Relaxed structures: Fd-3m Ca2Ta2O7(100) on Fd-3m C(100)

1 cell of Ca2Ta2O7(100) on 9 of C(100), with [011] along [011]; the film is strained by +2.5% and +2.5% in the plane and −1.8% along its normal. The learned potential PET-MAD placed the film on the substrate, for up to three pairs of terminations. DFT then relaxed up to 6 Å on each side of the interface, with the rest of the substrate held and the rest of the film rigid, and the same atoms of each slab alone.

The interface (144 C, 14 Ca, 18 H, 49 O and 14 Ta atoms), relaxed in r2SCAN+rVV10:
239
Lattice="7.5494 0 0 0 7.5494 0 0 0 50.4" pbc="T T F"
H 2.271 1.26 7.496
H 4.787 1.26 7.496
H 7.304 1.26 7.496
H 2.271 3.776 7.496
H 4.787 3.776 7.496
H 7.304 3.776 7.496
H 2.271 6.293 7.496
H 4.787 6.293 7.496
H 7.304 6.293 7.496
H 1.154 1.255 8.262
H 3.671 1.255 8.262
H 6.187 1.255 8.262
H 1.154 3.772 8.262
H 3.671 3.772 8.262
H 6.187 3.772 8.262
H 1.154 6.288 8.262
H 3.671 6.288 8.262
H 6.187 6.288 8.262
C 0.148 1.259 8.514
C 2.665 1.259 8.514
C 5.181 1.259 8.514
C 0.148 3.775 8.514
C 2.665 3.775 8.514
C 5.181 3.775 8.514
C 0.148 6.292 8.514
C 2.665 6.292 8.514
C 5.181 6.292 8.514
C 2.511 0.001 9.348
C 5.028 0.001 9.348
C 7.544 0.001 9.348
C 2.511 2.517 9.348
C 5.028 2.517 9.348
C 7.544 2.517 9.348
C 2.511 5.034 9.348
C 5.028 5.034 9.348
C 7.544 5.034 9.348
C 1.256 0 10.248
C 3.773 0 10.248
C 6.289 0 10.248
C 1.256 2.517 10.248
C 3.773 2.517 10.248
C 6.289 2.517 10.248
C 1.256 5.033 10.248
C 3.773 5.033 10.248
C 6.289 5.033 10.248
C 1.259 1.258 11.131
C 3.775 1.258 11.131
C 6.292 1.258 11.131
C 1.259 3.775 11.131
C 3.775 3.775 11.131
C 6.292 3.775 11.131
C 1.259 6.291 11.131
C 3.775 6.291 11.131
C 6.292 6.291 11.131
C 0 1.258 12.019
C 2.516 1.258 12.019
C 5.033 1.258 12.019
C 0 3.774 12.019
C 2.516 3.774 12.019
C 5.033 3.774 12.019
C 0 6.291 12.019
C 2.516 6.291 12.019
C 5.033 6.291 12.019
C 0 0 12.905
C 2.517 0 12.905
C 5.033 0 12.905
C 0 2.517 12.905
C 2.517 2.517 12.905
C 5.033 2.517 12.905
C 0 5.033 12.905
C 2.517 5.033 12.905
C 5.033 5.033 12.905
C 1.258 0 13.794
C 3.775 0 13.794
C 6.291 0 13.794
C 1.258 2.517 13.794
C 3.775 2.517 13.794
C 6.291 2.517 13.794
C 1.258 5.033 13.794
C 3.775 5.033 13.794
C 6.291 5.033 13.794
C 1.258 1.258 14.684
C 3.775 1.258 14.684
C 6.291 1.258 14.684
C 1.258 3.775 14.684
C 3.775 3.775 14.684
C 6.291 3.775 14.684
C 1.258 6.291 14.684
C 3.775 6.291 14.684
C 6.291 6.291 14.684
C 0 1.258 15.574
C 2.517 1.258 15.574
C 5.033 1.258 15.574
C 0 3.775 15.574
C 2.517 3.775 15.574
C 5.033 3.775 15.574
C 0 6.291 15.574
C 2.517 6.291 15.574
C 5.033 6.291 15.574
C 0 0 16.463
C 2.517 0 16.463
C 5.033 0 16.463
C 0 2.517 16.463
C 2.517 2.517 16.463
C 5.033 2.517 16.463
C 0 5.033 16.463
C 2.517 5.033 16.463
C 5.033 5.033 16.463
C 1.258 0 17.353
C 3.775 0 17.353
C 6.291 0 17.353
C 1.258 2.517 17.353
C 3.775 2.517 17.353
C 6.291 2.517 17.353
C 1.258 5.033 17.353
C 3.775 5.033 17.353
C 6.291 5.033 17.353
C 3.765 1.258 18.222
C 6.3 1.259 18.22
C 3.764 3.778 18.227
C 6.301 3.777 18.226
C 3.763 6.288 18.228
C 6.301 6.287 18.227
C 1.26 1.258 18.273
C 1.26 3.778 18.28
C 1.258 6.288 18.28
C 5.032 1.258 19.042
C 5.032 3.777 19.045
C 5.03 6.29 19.047
C 2.533 1.258 19.175
C 7.536 1.258 19.17
C 2.529 3.781 19.19
C 7.542 3.777 19.185
C 2.527 6.286 19.191
C 7.54 6.287 19.185
C 5.037 -0.001 19.872
C 5.039 2.518 19.868
C 5.035 5.034 19.883
C 7.513 0 20.079
C 2.558 2.52 20.084
C 7.515 2.517 20.08
C 2.545 5.034 20.127
C 7.513 5.028 20.114
C 2.553 7.547 20.09
C 3.882 2.521 20.917
C 6.195 2.521 20.905
C 3.877 5.037 20.937
C 6.194 5.035 20.919
C 3.88 7.544 20.922
C 6.192 7.544 20.904
C 1.267 2.55 20.994
C 1.242 7.51 20.982
C 1.267 5.037 21.099
C 4.362 1.259 21.59
C 5.742 1.258 21.605
C 4.347 3.775 21.605
C 5.749 3.776 21.614
C 4.345 6.294 21.619
C 5.751 6.293 21.62
C 1.31 1.233 21.733
C 1.187 3.764 21.857
C 1.203 6.32 21.893
O 1.476 1.159 22.958
Ta 0.953 6.727 24
Ca 0.713 3.02 24.257
O 7.444 5.332 24.79
O 2.498 6.469 24.833
O 0.202 0.671 24.955
O 4.894 0.76 25.204
O 2.369 3.081 25.489
O 6.524 3.056 25.833
Ta 6.278 1.091 26.249
Ca 2.87 1.103 26.37
Ca 2.853 4.88 26.597
Ta 6.66 4.853 26.57
O 6.461 6.745 26.993
O 5.075 4.467 27.604
O 0.436 1.589 27.697
O 0.541 4.555 27.687
O 5.091 1.556 27.759
O 2.802 6.826 27.793
O 2.808 3.026 28.384
Ta 0.917 2.895 28.951
Ta 4.687 2.997 29.012
Ca 0.944 6.829 29.033
Ca 4.675 6.849 29.015
O 6.574 3.008 29.658
O 1.359 1.563 30.261
O 4.249 1.567 30.268
O 1.351 4.45 30.268
O 4.24 4.46 30.26
O 6.575 6.784 30.265
O 2.796 6.784 30.87
Ta 2.8 1.12 31.542
Ca 6.576 1.121 31.543
Ta 2.798 4.896 31.543
Ca 6.572 4.898 31.545
O 2.798 3.01 32.213
O 1.355 0.674 32.819
O 4.242 0.683 32.825
O 6.575 3.01 32.823
O 1.357 5.338 32.824
O 4.248 5.341 32.818
O 6.575 6.786 33.431
Ca 0.913 3.009 34.101
Ca 4.689 3.01 34.102
Ta 0.912 6.785 34.102
Ta 4.686 6.784 34.1
O 2.8 6.782 34.772
O 0.465 0.686 35.374
O 5.126 0.676 35.383
O 2.801 3.01 35.38
O 0.474 5.342 35.383
O 5.134 5.337 35.375
O 6.571 3.009 35.985
Ca 2.798 1.091 36.627
Ta 6.558 1.145 36.62
Ca 2.821 4.902 36.692
Ta 6.468 4.947 36.688
O 6.577 6.806 37.283
O 5.086 4.37 37.795
O 5.06 1.487 37.878
O 2.749 6.807 37.922
O 0.489 4.582 38.039
O 0.382 1.506 38.132
O 2.644 2.958 38.539
Ta 0.741 3.117 39.141
Ta 4.547 2.795 39.21
Ca 0.782 6.837 39.165
Ca 4.53 6.981 39.385
O 6.48 3.07 39.825
O 4.194 4.546 40.193
O 6.494 6.383 40.331
O 4.15 1.58 40.446
O 1.295 3.661 40.942
O 2.338 6.504 40.966
Ta 2.822 4.832 41.426
Ca 6.114 4.745 41.522
O 3.93 4.807 42.843

The strained slab of Fd-3m Ca2Ta2O7(100) alone (14 Ca, 49 O and 14 Ta atoms), relaxed in r2SCAN+rVV10:
77
Lattice="7.5494 0 0 0 7.5494 0 0 0 33.6" pbc="T T F"
O 1.105 6.695 6.602
Ta 0.855 6.753 8.33
Ca 0.754 3.071 8.352
O 7.343 5.22 8.904
O 0.229 0.915 8.951
O 2.446 6.563 9.178
O 4.963 0.752 9.394
O 2.37 3.108 9.588
O 6.589 3.066 10.016
Ta 6.361 1.128 10.405
Ca 2.912 1.088 10.505
Ta 6.732 4.854 10.745
Ca 2.905 4.91 10.752
O 6.669 6.783 11.081
O 5.142 4.518 11.773
O 0.631 4.56 11.849
O 0.53 1.603 11.852
O 5.189 1.582 11.925
O 2.892 6.849 11.999
O 2.889 3.04 12.538
Ta 0.991 2.911 13.111
Ta 4.756 3.012 13.174
Ca 1.021 6.85 13.191
Ca 4.727 6.864 13.217
O 6.651 3.024 13.821
O 1.435 1.579 14.424
O 4.325 1.584 14.432
O 1.427 4.467 14.432
O 4.316 4.477 14.423
O 6.651 6.801 14.429
O 2.872 6.8 15.034
Ta 2.876 1.137 15.706
Ca 6.653 1.138 15.707
Ta 2.874 4.912 15.707
Ca 6.648 4.915 15.709
O 2.875 3.026 16.377
O 1.431 0.691 16.983
O 4.318 0.699 16.989
O 6.651 3.026 16.987
O 1.433 5.355 16.988
O 4.324 5.358 16.982
O 6.651 6.802 17.594
Ca 0.989 3.025 18.265
Ca 4.765 3.026 18.265
Ta 0.988 6.801 18.266
Ta 4.762 6.801 18.264
O 2.876 6.799 18.936
O 0.541 0.702 19.538
O 5.202 0.692 19.547
O 2.877 3.026 19.544
O 0.55 5.358 19.547
O 5.21 5.354 19.539
O 6.647 3.025 20.149
Ca 2.874 1.108 20.79
Ta 6.634 1.162 20.784
Ca 2.897 4.918 20.855
Ta 6.545 4.963 20.851
O 6.654 6.823 21.447
O 5.136 1.503 22.041
O 5.163 4.387 21.959
O 2.825 6.823 22.086
O 0.565 4.598 22.203
O 0.458 1.522 22.296
O 2.72 2.974 22.702
Ta 0.817 3.134 23.305
Ca 0.858 6.853 23.329
Ta 4.623 2.811 23.374
Ca 4.606 6.998 23.549
O 6.556 3.086 23.988
O 4.27 4.562 24.356
O 6.57 6.4 24.495
O 4.226 1.596 24.609
O 1.371 3.677 25.105
O 2.414 6.52 25.13
Ta 2.898 4.848 25.589
Ca 6.19 4.761 25.685
O 4.006 4.823 27.006
